Relaxed structures: P63/mmc Ti(10-11) on P-1 CaGe2O5(10-1)

5 cells of Ti(10-11) on 2 of CaGe2O5(10-1), with [2-1-1-3] along [010]; the film is strained by +1.9% and −1.0% in the plane and −0.7% along its normal. The learned potential PET-MAD placed the film on the substrate, for up to three pairs of terminations. DFT then relaxed up to 6 Å on each side of the interface, with the rest of the substrate held and the rest of the film rigid, and the same atoms of each slab alone.

The interface (Ca16Ge32O80Ti60), relaxed in r2SCAN+rVV10:
188
Lattice="5.5257 0 0 -1.1746 14.1361 0 0 0 44.8" pbc="T T F"
O 0.778 1.974 6.968
O 2.954 9.043 6.968
O 3.217 0.738 7.171
O -0.134 7.806 7.171
Ca -0.159 3.921 7.489
Ca 2.017 10.989 7.489
Ge 2.259 1.95 7.949
Ge 4.435 9.018 7.949
Ca 5.125 0.457 8.187
Ca 1.775 7.525 8.187
O 1.735 3.626 8.567
O 3.91 10.694 8.567
O 4.153 2.581 8.739
O 0.803 9.649 8.739
O 0.393 5.723 9.105
O 2.569 12.791 9.105
O 3.092 5.636 9.208
O -0.258 12.704 9.208
O 1.832 1.094 9.545
O 4.008 8.162 9.545
Ge 4.49 6.472 9.827
Ge 1.14 13.54 9.827
Ge 1.704 4.631 10.108
Ge 3.88 11.699 10.108
Ge 4.352 2.732 10.463
Ge 1.002 9.8 10.463
O 0.278 3.61 10.916
O 2.454 10.678 10.916
O 4.674 1.099 11.026
O 1.323 8.167 11.026
O 2.941 3.534 11.114
O -0.409 10.602 11.114
O 1.728 5.671 11.597
O 4.657 6.535 11.566
O 3.904 12.739 11.597
O 1.307 13.603 11.566
Ca 1.41 1.787 11.936
Ca 3.586 8.855 11.936
Ge 0.769 6.966 12.448
Ge 2.944 14.034 12.448
Ca 3.489 5.08 12.951
Ca 0.138 12.148 12.951
O 0.257 0.261 13.337
O 3.186 1.227 13.267
O 2.432 7.329 13.337
O -0.165 8.295 13.267
O 1.992 3.397 13.781
O 4.167 10.466 13.781
O 4.674 3.24 13.922
O 0.18 5.789 13.908
O 1.323 10.308 13.922
O 2.356 12.857 13.908
Ge 0.555 4.145 14.44
Ge 2.73 11.213 14.44
Ge 3.237 2.271 14.761
Ge -0.113 9.339 14.761
Ge 0.393 0.397 15.081
Ge 2.569 7.465 15.081
O 1.8 1.302 15.599
O 2.943 5.821 15.613
O 3.975 8.37 15.599
O -0.407 12.889 15.613
O 4.482 1.145 15.74
O 1.131 8.213 15.74
O 0.691 4.282 16.184
O 2.867 11.35 16.184
O 3.288 3.316 16.254
O -0.062 10.384 16.254
Ca -0.365 6.531 16.57
Ca 1.81 13.599 16.57
Ge 2.354 4.644 17.073
Ge 4.53 11.712 17.073
Ca 5.074 2.757 17.576
Ca 1.724 9.825 17.576
O 1.421 5.973 17.892
O 3.597 13.041 17.892
O 4.018 5.007 17.962
O 0.668 12.075 17.962
O 3.578 1.075 18.406
O 0.227 8.143 18.406
O 0.733 0.918 18.547
O 1.766 3.467 18.533
O 2.909 7.986 18.547
O 3.941 10.535 18.533
Ge 2.14 1.823 19.065
Ge 4.316 8.891 19.065
Ge 1.472 7.017 19.386
Ge 3.648 14.085 19.386
Ge 4.14 5.196 19.688
Ge 0.821 12.21 19.716
O 2.237 13.115 20.192
O 4.584 3.586 20.255
O -0.044 6.144 20.284
O 1.274 10.583 20.251
O 2.661 5.788 20.413
O -0.608 12.988 20.384
O 2.285 1.941 20.809
O 4.528 9.099 20.792
O 4.837 0.998 20.868
O 1.627 8.066 20.862
Ca 3.415 11.337 21.229
Ge 3.966 2.421 21.461
Ge 0.692 9.378 21.743
Ca 1.119 4.528 22.013
Ca 3.566 7.383 22.006
Ca 1.016 0.566 22.283
O -0.164 10.87 22.447
O -0.161 2.545 22.747
O 2.381 9.692 22.684
O 2.987 3.156 22.815
O 0.029 8.236 23.062
O 1.184 13.084 23.146
O 3.864 12.992 23.174
O 4.865 5.692 23.347
O 2.107 6.19 23.373
Ge -0.16 11.999 23.887
Ge 3.38 9.846 24.142
Ge 4.218 2.814 24.188
Ge 0.582 6.909 24.23
Ge 2.492 13.359 24.371
O 3.393 1.096 24.617
Ge 3.544 5.588 24.682
O 2.218 10.743 25.402
O 0.464 0.33 25.474
O 1.206 3.263 25.508
O 2.828 8.519 25.551
Ti 1.611 1.561 26.342
Ti 4.388 0.87 26.542
Ti 5.091 3.649 26.497
Ti -0.522 12.822 26.49
Ti 2.327 4.373 26.558
Ti 1.333 9.343 26.616
Ti 3.989 9.986 26.624
Ti 3.16 7.091 26.73
O 3.362 2.611 26.803
O 0.187 10.975 26.792
Ti 2.122 12.129 26.755
Ti 0.294 6.526 26.925
Ti 0.989 13.945 28.693
Ti 3.075 2.628 28.758
Ti 3.954 5.474 28.832
Ti 4.749 8.288 28.788
Ti 0.085 11.124 28.775
Ti 0.384 1.895 28.987
Ti 1.18 4.728 29.038
Ti 3.762 13.275 29.008
Ti 1.942 7.612 29.077
Ti 2.87 10.381 29.096
Ti 3.807 0.917 30.936
Ti 0.026 6.544 30.945
Ti 1.765 12.241 30.925
Ti 4.677 3.726 30.957
Ti 0.874 9.402 30.981
Ti 1.025 0.182 31.328
Ti 1.895 3.01 31.328
Ti 2.765 5.837 31.328
Ti 3.636 8.664 31.328
Ti 4.506 11.491 31.328
Ti -0.132 2.009 33.142
Ti 0.738 4.836 33.142
Ti 1.609 7.663 33.142
Ti 2.479 10.491 33.142
Ti 3.349 13.318 33.142
Ti 2.634 1.276 33.538
Ti 3.504 4.103 33.538
Ti 4.374 6.93 33.538
Ti -0.281 9.758 33.538
Ti 0.589 12.585 33.538
Ti 0.604 0.28 35.329
Ti 1.474 3.107 35.329
Ti 2.344 5.934 35.329
Ti 3.214 8.761 35.329
Ti 4.085 11.589 35.329
Ti 4.268 2.369 35.785
Ti -0.387 5.197 35.785
Ti 0.483 8.024 35.785
Ti 1.353 10.851 35.785
Ti 2.224 13.678 35.785
Ti 2.138 1.386 37.394
Ti 3.008 4.213 37.394
Ti 3.878 7.04 37.394
Ti -0.778 9.868 37.394
Ti 0.093 12.695 37.394
Ti 4.91 0.632 37.809
Ti 0.255 3.459 37.809
Ti 1.125 6.287 37.809
Ti 1.996 9.114 37.809
Ti 2.866 11.941 37.809

The strained slab of P63/mmc Ti(10-11) alone (Ti60), relaxed in r2SCAN+rVV10:
60
Lattice="5.5257 0 0 -1.1746 14.1361 0 0 0 25.6" pbc="T T F"
Ti 1.639 1.265 7.162
Ti 2.507 4.091 7.166
Ti 3.38 6.92 7.162
Ti 4.248 9.746 7.164
Ti -0.408 12.573 7.164
Ti 4.495 0.571 7.579
Ti -0.165 3.397 7.577
Ti 0.71 6.227 7.579
Ti 1.578 9.051 7.577
Ti 2.447 11.88 7.577
Ti 3.194 2.354 9.264
Ti 4.059 5.18 9.262
Ti -0.593 8.007 9.264
Ti 0.277 10.835 9.264
Ti 1.145 13.661 9.262
Ti 0.484 1.677 9.682
Ti 1.349 4.502 9.683
Ti 2.223 7.331 9.682
Ti 3.093 10.157 9.683
Ti 3.961 12.984 9.683
Ti 3.994 0.659 11.497
Ti 4.864 3.485 11.498
Ti 0.208 6.313 11.497
Ti 1.079 9.14 11.497
Ti 1.949 11.967 11.497
Ti 2.11 2.764 11.892
Ti 2.98 5.591 11.892
Ti 3.85 8.419 11.892
Ti -0.805 11.246 11.892
Ti 0.065 14.073 11.892
Ti 0.082 1.764 13.705
Ti 0.953 4.591 13.705
Ti 1.823 7.418 13.705
Ti 2.693 10.245 13.705
Ti 3.563 13.072 13.705
Ti 2.848 1.03 14.101
Ti 3.718 3.858 14.101
Ti 4.588 6.685 14.101
Ti -0.067 9.512 14.101
Ti 0.803 12.339 14.101
Ti 0.818 0.034 15.893
Ti 1.688 2.861 15.893
Ti 2.558 5.689 15.893
Ti 3.429 8.516 15.893
Ti 4.299 11.343 15.893
Ti 4.483 2.124 16.349
Ti -0.173 4.951 16.349
Ti 0.697 7.778 16.349
Ti 1.568 10.605 16.349
Ti 2.438 13.433 16.349
Ti 2.352 1.141 17.958
Ti 3.222 3.968 17.958
Ti 4.092 6.795 17.958
Ti -0.563 9.622 17.958
Ti 0.307 12.449 17.958
Ti 5.125 0.387 18.373
Ti 0.469 3.214 18.373
Ti 1.34 6.041 18.373
Ti 2.21 8.868 18.373
Ti 3.08 11.696 18.373

The interface (Ca16Ge32O80Ti60), relaxed in r2SCAN+rVV10:
188
Lattice="5.5257 0 0 -1.1746 14.1361 0 0 0 44.8" pbc="T T F"
O 0.77 5.581 6.852
O 2.945 12.649 6.852
O 2.91 1.127 7.015
O 3.408 5.849 6.969
O -0.44 8.195 7.015
O 0.057 12.918 6.969
Ge 4.946 6.488 7.495
Ge 1.595 13.556 7.495
O 0.04 3.049 7.702
O 2.216 10.117 7.702
Ge 4.091 2.234 7.822
Ge 2.106 5.036 7.848
Ge 0.741 9.302 7.822
Ge 4.282 12.104 7.848
O 2.804 3.445 8.38
O -0.547 10.513 8.38
O 4.721 1.014 8.977
O 1.371 8.082 8.977
O 4.726 6.501 9.264
O 1.376 13.569 9.264
Ca 1.254 1.926 9.515
O 1.682 5.49 9.498
Ca 3.43 8.994 9.515
O 3.857 12.558 9.498
Ge 0.738 6.972 10.271
Ge 2.914 14.04 10.271
Ca 3.514 5.141 10.79
Ca 0.164 12.209 10.79
O 3.091 1.228 11.04
O -0.259 8.296 11.04
O 0.258 0.244 11.11
O 2.434 7.312 11.11
O 1.998 3.438 11.513
O 4.173 10.506 11.513
O 4.681 3.247 11.645
O 1.331 10.315 11.645
O 0.165 5.8 11.713
O 2.341 12.868 11.713
Ge 0.555 4.145 12.195
Ge 2.73 11.213 12.195
Ge 3.237 2.271 12.515
Ge -0.113 9.339 12.515
Ge 0.393 0.397 12.836
Ge 2.569 7.465 12.836
O 1.8 1.302 13.354
O 2.943 5.821 13.367
O 3.975 8.37 13.354
O -0.407 12.889 13.367
O 4.482 1.145 13.495
O 1.131 8.213 13.495
O 0.691 4.282 13.939
O 2.867 11.35 13.939
O 3.288 3.316 14.009
O -0.062 10.384 14.009
Ca -0.365 6.531 14.325
Ca 1.81 13.599 14.325
Ge 2.354 4.644 14.828
Ge 4.53 11.712 14.828
Ca 5.074 2.757 15.331
Ca 1.724 9.825 15.331
O 1.421 5.973 15.647
O 3.597 13.041 15.647
O 4.018 5.007 15.716
O 0.668 12.075 15.716
O 3.578 1.075 16.16
O 0.227 8.143 16.16
O 0.733 0.918 16.302
O 1.766 3.467 16.288
O 2.909 7.986 16.302
O 3.941 10.535 16.288
Ge 2.14 1.823 16.82
Ge 4.316 8.891 16.82
Ge 1.472 7.017 17.14
Ge 3.648 14.085 17.14
Ge 4.154 5.143 17.461
Ge 0.804 12.211 17.461
O 4.529 3.499 17.993
O 0.035 6.048 17.979
O 1.179 10.567 17.993
O 2.211 13.116 17.979
O 2.717 5.891 18.12
O -0.633 12.959 18.12
O 4.873 0.993 18.634
O 2.277 1.96 18.564
O 1.523 8.062 18.634
O 4.452 9.028 18.564
Ca 1.221 4.209 18.95
Ca 3.396 11.277 18.95
Ge 0.572 9.372 19.442
Ge 3.931 2.318 19.458
Ca 1.162 0.379 19.91
Ca 3.329 7.472 19.994
O 0.096 2.607 20.333
O 3.008 3.613 20.347
O 2.174 9.904 20.255
O -0.423 10.677 20.325
O 1.854 5.788 20.843
O 0.05 8.171 20.846
O 3.325 1.085 20.854
O 4.021 12.913 20.868
O 4.567 5.582 20.968
O 1.168 12.667 21.054
Ge 0.426 6.567 21.505
Ge 2.556 13.646 21.472
Ge 3.089 4.722 21.844
Ge -0.332 11.686 21.81
Ge 2.363 9.788 21.978
Ge 0.229 2.703 22.061
O 2.938 8.211 22.255
O 0.737 1.099 22.656
O 1.524 3.731 22.652
O 0.867 10.402 22.748
O 3.602 10.886 22.682
O 4.3 3.279 22.819
O 0.431 6.784 23.202
O 2.732 13.883 23.238
O 3.282 5.544 23.446
Ca -0.675 8.683 23.407
O -0.162 12.667 23.367
Ca 2.681 1.967 23.771
Ge -1.08 14.06 24.075
Ca -0.068 4.895 24.201
Ca 1.881 11.928 24.167
Ge 2.672 6.521 25.138
O 1.236 2.825 25.513
O -0.003 9.116 25.636
O 2.942 0.64 25.763
Ti 4.319 7.901 26.675
Ti 1.576 8.684 26.674
Ti -0.405 10.735 26.74
Ti 0.532 13.559 26.715
Ti 2.633 2.305 26.809
O 3.29 9.72 26.834
Ti 0.037 3.007 26.937
Ti 3.249 14.107 26.947
Ti 3.682 5.045 27.023
Ti 0.979 5.82 27.181
Ti 2.331 11.45 27.351
Ti 1.076 1.158 28.857
Ti 3.584 9.546 28.928
Ti -0.896 12.523 28.941
Ti 1.988 3.928 29.017
Ti 2.812 6.791 28.973
Ti 0.041 7.548 29.206
Ti 3.874 1.89 29.304
Ti 0.777 10.272 29.275
Ti 1.826 13.297 29.28
Ti 4.778 4.664 29.396
Ti 1.195 5.736 31.147
Ti 2.922 11.34 31.068
Ti 4.985 0.04 31.17
Ti 0.34 2.861 31.19
Ti 2.051 8.522 31.181
Ti 2.223 0.787 31.541
Ti 3.093 3.614 31.541
Ti 3.963 6.441 31.541
Ti -0.692 9.268 31.541
Ti 0.178 12.095 31.541
Ti 4.25 1.787 33.354
Ti 5.12 4.614 33.354
Ti 0.465 7.442 33.354
Ti 1.335 10.269 33.354
Ti 2.205 13.096 33.354
Ti 1.485 2.52 33.75
Ti 2.355 5.348 33.75
Ti 3.225 8.175 33.75
Ti 4.095 11.002 33.75
Ti -0.56 13.829 33.75
Ti 2.644 0.689 35.541
Ti 3.515 3.516 35.541
Ti 4.385 6.344 35.541
Ti -0.271 9.171 35.541
Ti 0.6 11.998 35.541
Ti 5.376 1.427 35.998
Ti 0.72 4.254 35.998
Ti 1.59 7.081 35.998
Ti 2.461 9.909 35.998
Ti 3.331 12.736 35.998
Ti 1.981 2.41 37.607
Ti 2.851 5.237 37.607
Ti 3.721 8.065 37.607
Ti 4.591 10.892 37.607
Ti -0.064 13.719 37.607
Ti 3.863 0.337 38.021
Ti 4.734 3.164 38.021
Ti 0.078 5.991 38.021
Ti 0.948 8.818 38.021
Ti 1.818 11.646 38.021
